Relaxed point defects in TiHf2N2 (Immm)

Each is one defect in a periodic cell, named by the atoms that it adds and removes. Nearby atoms may have rearranged, and its site needn't be the most stable one. Unless it was free, the lattice is the bulk crystal's, which may come from another functional.

One N vacancy (Hf20N19Ti10), relaxed in r2SCAN:
49
Lattice="7.7531 -4.5786 2.2858 7.7531 4.5786 -2.2858 4.6519 4.5786 6.8574" pbc="T T T"
Ti 6.2 0.007 -0.001
Ti 9.302 -0.003 0.001
Ti 12.423 0.005 0.001
N 4.646 1.496 0.008
N 7.753 1.499 0.009
N 10.86 1.504 -0.013
N 13.95 1.483 -0.025
Hf 6.196 3.015 0.007
Hf 9.309 3.007 0
Hf 12.432 3.018 0.011
Hf 9.302 6.103 0.003
Ti 7.753 -4.565 2.293
N 9.311 -3.101 2.275
Hf 7.756 -1.585 2.259
Hf 10.826 -1.56 2.304
Hf 7.752 1.543 2.307
Hf 13.959 1.524 2.281
Hf 4.618 1.585 2.281
Hf 10.888 1.585 2.276
N 6.202 3.07 2.286
N 9.303 3.068 2.281
N 12.395 3.11 2.281
Ti 7.753 4.583 2.289
Ti 10.851 4.592 2.286
Ti 13.887 4.625 2.282
N 9.308 6.061 2.305
N 12.381 6.092 2.294
Hf 10.832 7.598 2.271
Hf 12.428 3.019 4.549
N 10.864 -1.469 4.572
Ti 9.373 0.046 4.573
Ti 12.407 0.013 4.572
N 7.753 1.434 4.566
N 10.877 1.514 4.567
N 13.953 1.483 4.582
Hf 6.217 3.016 4.572
Hf 9.288 3.018 4.568
Hf 15.507 2.995 4.6
Hf 9.299 6.151 4.584
Hf 12.401 6.163 4.58
N 10.855 7.66 4.57
Hf 7.757 1.533 6.832
N 12.404 3.084 6.848
Hf 10.857 1.587 6.851
Hf 13.958 1.571 6.858
N 6.204 3.073 6.861
N 9.298 3.084 6.862
N 15.511 3.088 6.865
Ti 7.742 4.574 6.851
